Relaxed structures from a DFT study of these cases:
- N on O's site near the interface of amorphous Al2O3 on amorphous InGaZnO4
- N on O's site with added H near the interface of amorphous Al2O3 on amorphous InGaZnO4

They can include metastable forms and reference structures, such as a clean host or a free molecule. Learned potentials proposed many of the starting structures, and made any amorphous part.

A periodic cell (Al52Ga20In20NO157Zn20, charge -1), relaxed in r2SCAN:
270
Lattice="11 0 0 0 11 0 0 0 25.6374" pbc="T T T"
O 7.579 9.476 0.217
O 0.292 9.916 0.236
Ga 8.292 3.755 0.316
In 2.56 3.945 0.475
Zn 6.942 0.25 0.667
Zn 3.558 0.538 0.673
O 5.702 7.184 0.666
Ga 5.686 5.293 1.079
O 8.942 5.337 1.103
In 3.562 7.497 1.091
O 1.378 7.713 1.133
In 9.417 9.088 1.059
O 5.85 3.216 1.174
In 10.928 6.141 1.169
O 3.83 5.374 1.296
O 3.072 2.208 1.615
O 9.078 2.666 1.606
Zn 10.984 2.891 1.648
O 3.353 9.789 1.554
O 0.398 0.968 1.737
Zn 1.476 9.637 1.852
O 0.91 4.484 2.184
O 5.817 0.283 2.32
O 9.66 7.538 2.541
O 8.806 10.589 2.464
Ga 5.815 2.107 2.582
O 6.37 5.535 2.865
Zn 8.433 5.815 2.981
Ga 10.381 0.283 3.101
O 4.251 7.678 3.104
Ga 2.834 2.022 3.412
Zn 8.853 2.853 3.515
O 0.426 9.723 3.516
In 4.281 9.863 3.453
O 1.083 6.731 3.742
O 7.168 2.047 3.841
O 4.586 2.655 3.882
O 2.885 0.33 4.049
Zn 4.97 4.666 3.986
Ga 1.338 4.877 3.976
Ga 10.75 7.982 3.985
In 7.377 10.897 4.148
O 1.622 2.997 4.338
O 9.33 4.534 4.256
In 6.001 7.291 4.296
Zn 2.886 7.129 4.385
O 6.04 9.35 4.388
O 10.101 1.45 4.489
O 3.195 5.176 4.58
O 7.901 6.858 4.988
Zn 1.641 10.244 5.075
O 3.002 8.882 5.182
Ga 5.668 2.382 5.525
O 6.152 4.188 5.515
O 8.774 10.041 5.464
Zn 0.102 2.916 5.648
O 10.612 8.08 5.781
O 6.445 0.79 5.929
O 0.817 4.875 5.888
In 8.247 4.946 5.968
O 5.019 6.856 6.133
In 2.753 4.005 6.386
In 9.754 0.514 6.514
O 4.111 2.312 6.612
In 8.627 8.219 6.592
Zn 0.231 6.489 6.738
O 0.774 10.702 6.736
O 9.668 2.608 7.005
In 3.892 8.363 7.008
O 1.439 2.476 7.152
Zn 2.727 0.933 7.365
Zn 5.625 5.438 7.384
O 9.346 6.264 7.39
O 1.715 7.634 7.591
O 4.009 10.411 7.64
In 6.209 10.805 7.737
O 7.371 4.388 7.781
O 6.968 8.784 7.757
Ga 0.783 9.248 7.899
O 3.972 4.561 7.983
O 8.367 0.373 8.127
In 8.046 2.514 8.503
Ga 4.436 2.8 8.546
O 6.039 1.843 8.643
O 10.071 8.997 8.606
In 0.213 3.024 8.798
Zn 8.451 5.487 9.039
O 4.215 8.139 9.075
O 3.211 1.522 9.286
O 6.014 6.073 9.297
O 1.864 9.713 9.362
O 10.907 1.072 9.483
Zn 2.221 7.372 9.493
O 9.382 3.774 9.627
In 6.383 8.121 9.675
Ga 3.807 9.869 9.722
O 5.727 10.31 9.849
O 1.675 3.921 9.933
In 9.313 10.891 9.964
Zn 1.604 0.462 10.115
Ga 10.01 7.874 10.141
O 8.341 7.054 10.24
O 4.655 3.467 10.356
Ga 4.753 5.299 10.389
O 0.479 6.853 10.368
Zn 6.069 1.223 10.551
O 8.033 1.47 10.585
O 3.205 6.345 10.777
Ga 2.924 2.894 10.972
O 9.769 9.358 11.293
In 1.305 5.273 11.58
O 2.091 1.4 11.674
In 9.138 2.846 11.694
N 3.502 9.412 11.655
Ga 4.252 7.56 11.938
Zn 7.512 6.31 11.988
O 6.051 8.405 11.96
O 5.427 5.938 12.056
O 10.898 3.738 12.176
O 5.244 1.24 12.257
O 2.891 4.085 12.414
O 8.101 4.546 12.389
Zn 5.013 10.337 12.482
O 10.108 1.132 12.782
Ga 0.936 1.325 13.055
Ga 9.836 8.929 13.095
Ga 2.33 9.197 13.178
O 8.38 7.715 13.269
Zn 4.309 4.849 13.388
O 0.59 8.284 13.364
O 3.265 7.403 13.472
Ga 5.94 2.074 13.688
O 0.751 5.565 13.682
O 7.799 2.225 13.806
Ga 6.749 8.427 13.758
Al 0.008 4.013 13.916
O 1.5 10.777 13.88
O 5.869 3.869 14.032
Al 7.754 4.089 14.056
O 6.301 10.19 14.06
O 0.978 2.614 14.344
Al 0.725 7.007 14.601
O 9.509 9.932 14.586
In 9.314 1.057 14.783
O 9.479 3.926 14.839
O 7.468 5.597 15.036
O 3.147 9.288 15.046
O 5.762 7.625 15.212
O 4.128 5.723 15.299
Al 3.663 7.556 15.276
O 5.327 1.458 15.369
O 10.261 7.239 15.555
Al 1.95 10.455 15.595
Al 6.205 10.941 15.658
O 3.072 3.424 15.832
Al 5.822 5.706 15.804
O 2.006 6.822 15.757
Al 8.707 6.481 15.986
Al 9.863 8.965 16.045
Al 1.399 2.549 16.097
Al 2.49 5.09 16.09
O 7.842 0.315 16.221
O 2.232 1.01 16.29
O 10.521 1.898 16.427
Al 4.6 2.773 16.4
O 0.706 4.286 16.365
O 8.226 8.216 16.356
O 0.494 9.671 16.358
Al 9.84 3.603 16.669
O 5.738 4.117 16.765
O 5.564 9.764 16.787
Al 6.538 8.215 16.918
O 8.069 2.834 17.214
O 8.931 5.172 17.19
O 3.985 7.701 17.273
O 6.62 6.393 17.377
Al 7.278 4.357 17.603
O 2.752 10.189 17.707
Al 7.912 1.178 17.764
Al 4.217 9.339 17.834
O 4.3 1.94 17.916
O 2.605 5.246 17.863
Al 2.64 1.059 18.136
O 1.539 2.555 18.089
Al 1.005 9.598 18.07
Al 2.767 6.914 18.319
O 10.289 3.506 18.516
Al 1.135 4.343 18.476
O 10.194 9.1 18.54
O 6.498 0.555 18.64
O 1.391 7.966 18.561
Al 10.895 1.808 18.691
O 6.768 8.519 18.702
O 0.864 0.202 18.847
O 9.329 0.827 18.755
O 0.105 5.77 18.836
Al 7.209 6.8 19.137
Al 9.461 5.058 19.207
O 7.468 4.75 19.324
Al 10.701 7.448 19.26
O 8.943 6.846 19.353
Al 5.125 1.528 19.46
O 4.572 9.363 19.628
Al 9.492 10.307 19.644
Al 6.397 9.985 19.777
O 3.348 0.904 19.886
O 3.471 6.779 19.944
O 1.845 4.279 20.287
O 5.96 6.406 20.349
O 5.994 2.814 20.447
O 0.438 1.909 20.479
O 8.004 10.189 20.507
Al 0.978 0.195 20.729
Al 4.854 7.779 20.744
Al 6.16 4.638 20.77
O 5.58 0.366 20.873
O 9.78 4.718 20.939
O 2.083 9.763 20.853
Al 3.769 10.489 20.94
Al 2.942 5.48 21.008
O 0.125 7.478 20.989
O 10.448 10.36 21.086
Al 1.306 3.041 21.435
O 6.21 8.79 21.462
O 4.372 4.582 21.605
Al 6.599 1.671 21.812
Al 0.071 5.788 21.802
Al 1.68 8.172 21.767
O 3.627 8.254 22.017
O 1.845 6.282 22.144
Al 7.599 9.627 22.131
O 8.269 2.346 22.244
O 7.192 4.862 22.294
Al 8.876 4.203 22.38
O 1.007 0.448 22.547
O 2.69 2.468 22.472
O 0.453 3.99 22.632
O 3.875 10.948 22.754
Al 4.141 3.385 22.896
Al 10.614 10.235 22.875
O 6.989 0.108 23.008
O 9.06 9.08 22.994
O 5.615 2.421 23.116
O 9.796 5.949 23.084
Al 2.474 0.872 23.3
O 0.766 8.842 23.275
O 5.027 6.428 23.61
Al 4.145 7.897 23.642
Al 6.583 5.754 23.708
Al 5.352 10.822 23.739
Al 9.279 7.465 23.763
Al 8.708 1.728 23.867
O 10 0.535 24.188
O 9.313 3.551 24.198
O 7.581 7.159 24.198
Al 0.098 3.944 24.322
O 5.36 9.118 24.255
O 4.052 3.479 24.668
O 2.826 8.029 24.769
O 2.155 0.556 24.963
Al 5.711 2.652 25.012
Al 1.046 8.389 25.016
O 6.687 4.599 25.092
O 5.198 0.816 25.215
O 7.504 1.956 25.174
O 0.982 5.16 25.213
O 10.259 7.668 25.233
Al 6.558 8.216 25.209
O 0.58 2.587 25.343
Al 0.448 0.749 25.504

A periodic cell (Al52Ga20In20NO157Zn20, net moment 1 μB), relaxed in r2SCAN:
270
Lattice="11 0 0 0 11 0 0 0 25.6374" pbc="T T T"
O 7.583 9.477 0.227
Ga 8.304 3.759 0.324
O 0.292 9.917 0.252
In 2.576 3.945 0.496
Zn 6.957 0.253 0.679
Zn 3.564 0.531 0.683
O 5.708 7.186 0.674
Ga 5.698 5.297 1.09
O 8.959 5.339 1.112
In 3.572 7.498 1.1
O 1.388 7.713 1.147
In 9.419 9.082 1.068
O 5.861 3.223 1.185
In 10.945 6.139 1.181
O 3.843 5.374 1.325
O 3.093 2.201 1.634
O 9.094 2.667 1.611
O 3.36 9.793 1.583
Zn -0.001 2.893 1.655
O 0.418 0.971 1.75
Zn 1.481 9.635 1.856
O 0.932 4.479 2.197
O 5.837 0.285 2.343
O 8.809 10.598 2.462
Ga 5.816 2.112 2.588
O 9.663 7.538 2.56
O 6.384 5.54 2.883
Zn 8.442 5.818 2.981
Ga 10.383 0.289 3.097
O 4.269 7.67 3.118
Ga 2.845 2.015 3.428
Zn 8.863 2.865 3.514
O 0.419 9.72 3.514
In 4.282 9.853 3.484
O 7.172 2.077 3.846
O 1.074 6.71 3.765
O 4.595 2.663 3.901
Zn 4.973 4.674 3.98
Ga 1.345 4.859 3.996
Ga 10.755 7.978 4.001
O 2.913 0.337 4.106
In 7.38 10.904 4.132
O 9.349 4.543 4.262
In 6.011 7.298 4.322
O 1.626 2.982 4.355
Zn 2.889 7.111 4.373
O 6.044 9.358 4.424
O 10.105 1.454 4.492
O 3.203 5.16 4.614
O 7.909 6.863 5.02
Zn 1.636 10.212 5.048
O 2.986 8.851 5.182
Ga 5.69 2.395 5.526
O 6.143 4.21 5.549
O 8.772 10.031 5.46
Zn 0.139 2.901 5.671
O 10.65 8.1 5.808
O 6.514 0.832 5.933
O 0.845 4.857 5.923
In 8.278 4.953 5.974
O 5.001 6.827 6.145
In 2.786 4.018 6.433
In 9.753 0.516 6.484
O 4.125 2.307 6.632
In 8.648 8.218 6.609
Zn 0.267 6.481 6.749
O 0.794 10.719 6.718
O 9.716 2.602 7.031
In 3.863 8.309 7.025
Zn 2.717 0.862 7.233
O 1.496 2.474 7.196
Zn 5.646 5.371 7.331
O 9.385 6.259 7.393
O 4.091 10.373 7.478
O 1.735 7.612 7.604
In 6.276 10.789 7.691
O 7.412 4.384 7.794
O 6.975 8.768 7.754
Ga 0.756 9.215 7.827
O 8.395 0.381 8.117
O 4.011 4.489 8.1
In 8.07 2.517 8.52
Ga 4.4 2.641 8.58
O 10.047 8.979 8.563
O 6.065 1.829 8.661
In 0.22 3.003 8.797
Zn 8.507 5.479 9.026
O 3.298 1.145 9.22
O 5.931 6.099 9.222
O 4.157 8.283 9.153
O 1.83 9.687 9.303
O 10.908 1.081 9.539
Ga 3.832 10.149 9.519
Zn 2.201 7.583 9.596
In 6.297 8.13 9.646
O 9.424 3.785 9.651
O 5.772 10.332 9.826
O 1.684 3.856 9.983
In 9.31 10.887 9.952
Zn 1.573 0.411 10.141
Ga 9.968 7.867 10.101
Ga 4.637 5.201 10.152
O 8.293 7.045 10.214
O 4.535 3.355 10.381
O 0.456 6.87 10.355
Zn 6.122 1.201 10.574
O 8.063 1.485 10.578
O 3.19 6.328 10.734
Ga 2.873 2.934 11.151
O 9.748 9.346 11.254
In 1.187 5.264 11.56
N 3.319 9.834 11.637
O 2.124 1.363 11.689
In 9.187 2.817 11.726
O 5.466 5.731 11.945
Zn 7.545 6.243 11.942
Ga 4.328 7.203 11.98
O 5.783 8.4 11.975
O 5.263 1.277 12.261
O 10.957 3.642 12.268
O 8.148 4.521 12.398
O 2.82 4.162 12.512
Zn 4.943 10.389 12.523
O 10.097 1.044 12.759
Ga 0.906 1.297 13.038
Ga 9.791 8.954 13.06
O 8.279 7.77 13.158
Ga 2.291 9.236 13.198
O 0.556 8.321 13.342
Zn 4.362 4.701 13.402
O 3.266 7.525 13.383
O 0.611 5.626 13.591
Ga 5.993 2.035 13.712
Ga 6.671 8.434 13.735
O 7.835 2.196 13.785
O 1.482 10.786 13.922
O 6.261 10.203 14.048
O 5.917 3.833 14.069
Al 0.076 4.019 14.053
Al 7.787 4.078 14.063
O 0.991 2.532 14.344
Al 0.67 7.026 14.562
O 9.475 9.928 14.567
In 9.342 1.057 14.791
O 9.458 3.865 14.848
O 7.476 5.614 15.016
O 3.137 9.29 15.049
O 4.133 5.737 15.234
O 5.74 7.634 15.202
Al 3.658 7.566 15.26
O 5.342 1.454 15.387
O 10.228 7.252 15.54
Al 1.955 10.459 15.635
O 2.001 6.818 15.655
Al 6.206 10.933 15.67
O 3.099 3.435 15.81
Al 5.825 5.713 15.79
Al 2.465 5.091 16.04
Al 8.679 6.498 16.012
Al 9.847 8.979 16.023
Al 1.429 2.55 16.079
O 0.692 4.3 16.069
O 7.848 0.313 16.221
O 2.26 1.021 16.306
Al 4.612 2.779 16.408
O 8.216 8.241 16.358
O 0.47 9.684 16.365
O 10.538 1.898 16.467
Al 9.826 3.6 16.661
O 5.736 4.138 16.767
O 5.551 9.755 16.788
Al 6.538 8.226 16.929
O 8.069 2.835 17.225
O 8.936 5.174 17.185
O 3.96 7.684 17.26
O 6.639 6.406 17.358
Al 7.279 4.359 17.609
O 2.74 10.179 17.687
Al 7.909 1.176 17.769
O 2.528 5.252 17.817
Al 4.201 9.324 17.835
O 4.305 1.961 17.927
Al 2.644 1.073 18.141
O 1.552 2.61 18.052
Al 0.99 9.604 18.079
Al 2.752 6.903 18.326
O 10.325 3.537 18.488
O 6.494 0.552 18.637
Al 10.896 1.815 18.639
Al 1.17 4.338 18.619
O 1.385 7.967 18.552
O 10.204 9.118 18.579
O 6.762 8.518 18.709
O 0.883 0.232 18.826
O 9.331 0.84 18.758
O 0.127 5.771 18.886
Al 7.213 6.802 19.144
Al 9.467 5.067 19.213
O 7.476 4.761 19.324
O 8.951 6.852 19.339
Al 10.705 7.462 19.28
Al 5.13 1.535 19.468
O 4.56 9.359 19.625
Al 9.485 10.327 19.662
Al 6.391 9.986 19.786
O 3.345 0.91 19.884
O 3.472 6.757 19.938
O 1.89 4.266 20.331
O 0.458 1.94 20.445
O 5.96 6.406 20.35
O 6.004 2.818 20.456
O 7.998 10.198 20.514
Al 0.983 0.222 20.72
Al 4.853 7.781 20.743
Al 6.166 4.64 20.786
O 5.574 0.369 20.872
O 9.783 4.721 20.943
O 2.078 9.777 20.853
Al 3.768 10.496 20.942
O 0.121 7.495 21.007
Al 2.962 5.493 21.054
O 10.451 10.397 21.091
Al 1.313 3.024 21.471
O 6.207 8.795 21.458
O 4.388 4.589 21.632
Al 6.606 1.67 21.824
Al 0.066 5.8 21.816
Al 1.675 8.19 21.78
O 3.623 8.246 22.016
Al 7.598 9.628 22.139
O 1.838 6.292 22.158
O 8.277 2.35 22.257
O 7.199 4.868 22.303
Al 8.884 4.207 22.392
O 1.012 0.489 22.537
O 2.705 2.474 22.497
O 0.451 3.992 22.642
O 3.878 10.946 22.759
Al 4.155 3.389 22.919
Al 10.62 10.258 22.878
O 6.985 0.109 23.009
O 9.067 9.088 22.994
O 5.623 2.418 23.129
O 9.793 5.955 23.091
Al 2.482 0.873 23.311
O 0.777 8.873 23.285
O 5.032 6.435 23.618
Al 4.147 7.902 23.646
Al 6.588 5.76 23.718
Al 5.354 10.826 23.749
Al 9.282 7.474 23.771
Al 8.72 1.737 23.88
O 10.012 0.541 24.196
O 9.325 3.554 24.212
O 7.585 7.168 24.204
Al 0.111 3.942 24.337
O 5.362 9.121 24.259
O 4.067 3.484 24.688
O 2.831 8.034 24.778
O 2.161 0.542 24.971
Al 5.723 2.651 25.026
Al 1.051 8.397 25.024
O 6.7 4.606 25.104
O 5.205 0.816 25.229
O 7.514 1.957 25.185
O 0.997 5.158 25.226
O 10.27 7.67 25.238
Al 6.56 8.221 25.216
O 0.597 2.584 25.353
Al 0.457 0.749 25.516

A periodic cell (Al52Ga20In20NO157Zn20, net moment 1 μB), relaxed in r2SCAN:
270
Lattice="11 0 0 0 11 0 0 0 25.6374" pbc="T T T"
O 7.579 9.481 0.221
O 0.285 9.917 0.24
Ga 8.301 3.753 0.315
In 2.573 3.946 0.496
Zn 6.943 0.252 0.672
Zn 3.556 0.54 0.681
O 5.713 7.186 0.66
Ga 5.695 5.299 1.078
O 8.972 5.328 1.099
In 3.582 7.512 1.075
O 1.394 7.718 1.131
In 9.417 9.087 1.052
O 5.849 3.225 1.174
In 10.954 6.141 1.172
O 3.841 5.386 1.31
O 3.087 2.2 1.643
O 9.087 2.66 1.607
Zn 10.99 2.889 1.642
O 3.352 9.808 1.59
O 0.413 0.967 1.743
Zn 1.475 9.64 1.84
O 0.936 4.466 2.179
O 5.829 0.281 2.343
O 9.652 7.538 2.533
O 8.809 10.591 2.467
Ga 5.808 2.111 2.573
O 6.398 5.545 2.865
Zn 8.454 5.807 2.962
Ga 10.382 0.294 3.095
O 4.305 7.691 3.083
Ga 2.848 2.016 3.44
Zn 8.865 2.867 3.512
O 0.413 9.72 3.497
In 4.283 9.871 3.485
O 1.061 6.705 3.7
O 7.172 2.079 3.818
O 4.602 2.671 3.891
Zn 4.996 4.684 3.981
Ga 1.341 4.862 3.975
Ga 10.745 7.971 3.969
In 7.392 10.912 4.128
O 2.912 0.349 4.155
O 9.368 4.541 4.258
Zn 2.884 7.105 4.264
In 6.043 7.312 4.285
O 1.631 2.996 4.359
O 6.042 9.376 4.448
O 10.113 1.456 4.493
O 3.21 5.174 4.566
O 7.94 6.88 4.993
Zn 1.611 10.172 5.041
O 2.967 8.818 5.121
Ga 5.719 2.412 5.505
O 6.182 4.218 5.53
O 8.775 10.058 5.487
Zn 0.129 2.946 5.665
O 10.661 8.114 5.767
O 6.587 0.878 5.931
O 0.858 4.905 5.903
In 8.293 4.976 5.966
O 5.059 6.806 6.108
In 2.797 4.047 6.394
In 9.783 0.535 6.502
O 4.143 2.327 6.586
In 8.677 8.225 6.59
Zn 0.295 6.532 6.744
O 0.843 10.737 6.736
In 3.883 8.275 6.928
O 9.724 2.624 7.027
Zn 2.741 0.922 7.084
O 1.499 2.519 7.175
O 4.144 10.384 7.284
Zn 5.661 5.382 7.358
O 9.41 6.289 7.388
O 1.747 7.68 7.614
In 6.37 10.803 7.655
O 7.435 4.42 7.791
O 7.039 8.787 7.78
Ga 0.823 9.292 7.915
O 4.01 4.502 8.044
O 8.44 0.402 8.15
In 8.082 2.544 8.516
O 6.076 1.865 8.636
Ga 4.411 2.693 8.553
O 10.124 9.037 8.621
In 0.24 3.036 8.796
Zn 8.533 5.508 9.028
O 4.199 8.308 9.032
O 3.329 1.147 9.104
O 5.938 6.102 9.244
Ga 3.892 10.209 9.186
O 1.972 9.753 9.37
O 10.952 1.088 9.501
O 9.438 3.802 9.646
Zn 2.257 7.588 9.585
In 6.315 8.139 9.653
O 5.714 10.376 9.769
O 1.694 3.86 10.009
In 9.355 10.929 10.012
Zn 1.651 0.527 10.101
Ga 9.989 7.89 10.131
O 8.321 7.061 10.22
Ga 4.686 5.251 10.276
O 4.535 3.387 10.375
O 0.487 6.907 10.371
Zn 6.111 1.228 10.548
O 8.058 1.509 10.579
O 3.19 6.347 10.723
Ga 2.888 2.985 11.203
O 9.756 9.357 11.298
In 1.203 5.302 11.586
O 2.185 1.371 11.709
In 9.175 2.854 11.725
Ga 4.235 7.462 11.908
O 5.921 8.438 11.926
N 3.382 9.324 11.859
O 5.425 5.886 11.97
Zn 7.504 6.285 11.956
O 5.23 1.236 12.231
O 10.958 3.659 12.253
O 8.123 4.549 12.39
O 2.832 4.214 12.543
Zn 4.9 10.365 12.457
O 10.099 1.062 12.732
Ga 0.917 1.273 13.031
Ga 9.771 8.935 13.099
O 8.29 7.748 13.217
Ga 2.21 9.142 13.325
Zn 4.354 4.895 13.41
O 0.512 8.265 13.428
O 3.314 7.371 13.48
O 0.586 5.61 13.627
Ga 5.934 2.054 13.679
Ga 6.665 8.438 13.735
O 7.787 2.193 13.75
O 1.45 10.764 13.943
O 5.877 3.856 14.019
Al 0.06 3.994 14.043
Al 7.756 4.075 14.049
O 6.212 10.193 14.044
O 0.988 2.517 14.335
Al 0.626 6.97 14.65
O 9.47 9.94 14.586
In 9.309 1.072 14.771
O 9.439 3.811 14.834
O 7.469 5.591 15.032
O 3.07 9.236 15.098
O 5.734 7.621 15.214
O 4.128 5.707 15.328
Al 3.654 7.527 15.31
O 5.313 1.46 15.363
O 10.197 7.237 15.623
O 1.982 6.782 15.712
Al 1.921 10.45 15.661
Al 6.173 10.935 15.653
O 3.074 3.41 15.831
Al 5.829 5.693 15.814
Al 9.82 8.983 16.05
Al 1.409 2.529 16.08
O 0.667 4.275 16.089
Al 2.457 5.06 16.073
Al 8.629 6.501 16.063
O 7.815 0.313 16.205
O 2.25 1.007 16.316
Al 4.595 2.766 16.41
O 8.183 8.261 16.366
O 0.445 9.679 16.391
O 10.531 1.877 16.463
Al 9.823 3.581 16.657
O 5.742 4.109 16.774
O 5.519 9.763 16.786
Al 6.505 8.231 16.924
O 8.071 2.804 17.229
O 8.922 5.144 17.193
O 3.96 7.675 17.286
O 6.653 6.402 17.355
Al 7.28 4.316 17.62
O 2.719 10.168 17.706
Al 7.895 1.148 17.763
O 2.521 5.225 17.848
Al 4.184 9.321 17.848
O 4.297 1.941 17.929
Al 2.631 1.063 18.15
O 1.536 2.59 18.064
Al 0.975 9.589 18.099
Al 2.737 6.886 18.333
O 10.312 3.517 18.495
O 6.483 0.536 18.644
Al 10.88 1.798 18.644
Al 1.152 4.317 18.63
O 1.372 7.95 18.563
O 10.189 9.101 18.591
O 6.735 8.509 18.709
O 0.864 0.218 18.84
O 9.316 0.817 18.754
O 0.113 5.754 18.89
Al 7.199 6.795 19.139
Al 9.453 5.05 19.212
O 7.463 4.741 19.328
O 8.936 6.837 19.33
Al 10.69 7.443 19.281
Al 5.118 1.52 19.471
O 4.547 9.354 19.634
Al 9.474 10.313 19.668
Al 6.378 9.976 19.79
O 3.334 0.9 19.892
O 3.46 6.749 19.945
O 1.876 4.255 20.34
O 5.949 6.395 20.344
O 0.439 1.93 20.454
O 5.99 2.807 20.456
O 7.985 10.182 20.517
Al 0.967 0.214 20.727
Al 4.844 7.771 20.741
Al 6.156 4.63 20.783
O 5.565 0.358 20.88
O 9.77 4.712 20.944
O 2.059 9.768 20.853
Al 3.752 10.48 20.948
O 0.104 7.482 21.01
Al 2.95 5.482 21.056
O 10.435 10.39 21.099
Al 1.3 3.012 21.475
O 6.198 8.781 21.464
O 4.379 4.58 21.633
Al 6.597 1.662 21.82
Al 0.058 5.786 21.815
Al 1.661 8.18 21.776
O 3.613 8.251 22.009
Al 7.588 9.618 22.142
O 1.829 6.287 22.158
O 8.265 2.344 22.253
O 7.189 4.86 22.3
Al 8.872 4.198 22.39
O 1.001 0.48 22.543
O 2.695 2.465 22.499
O 0.443 3.987 22.641
O 3.867 10.938 22.762
Al 4.145 3.379 22.916
Al 10.607 10.25 22.882
O 6.983 0.105 23.011
O 9.058 9.082 22.998
O 5.613 2.407 23.128
O 9.787 5.942 23.094
Al 2.473 0.866 23.312
O 0.766 8.864 23.279
O 5.027 6.439 23.608
Al 4.148 7.91 23.634
Al 6.582 5.76 23.711
Al 5.348 10.829 23.745
Al 9.281 7.465 23.766
Al 8.707 1.728 23.875
O 9.999 0.536 24.196
O 9.316 3.545 24.207
O 7.582 7.165 24.196
Al 0.101 3.943 24.334
O 5.362 9.124 24.254
O 4.06 3.481 24.685
O 2.832 8.049 24.766
O 2.153 0.542 24.973
Al 5.715 2.65 25.021
Al 1.048 8.396 25.014
O 6.697 4.606 25.097
O 5.198 0.815 25.229
O 7.504 1.955 25.182
O 0.997 5.157 25.217
O 10.27 7.666 25.232
Al 6.562 8.222 25.204
O 0.589 2.583 25.346
Al 0.447 0.749 25.508
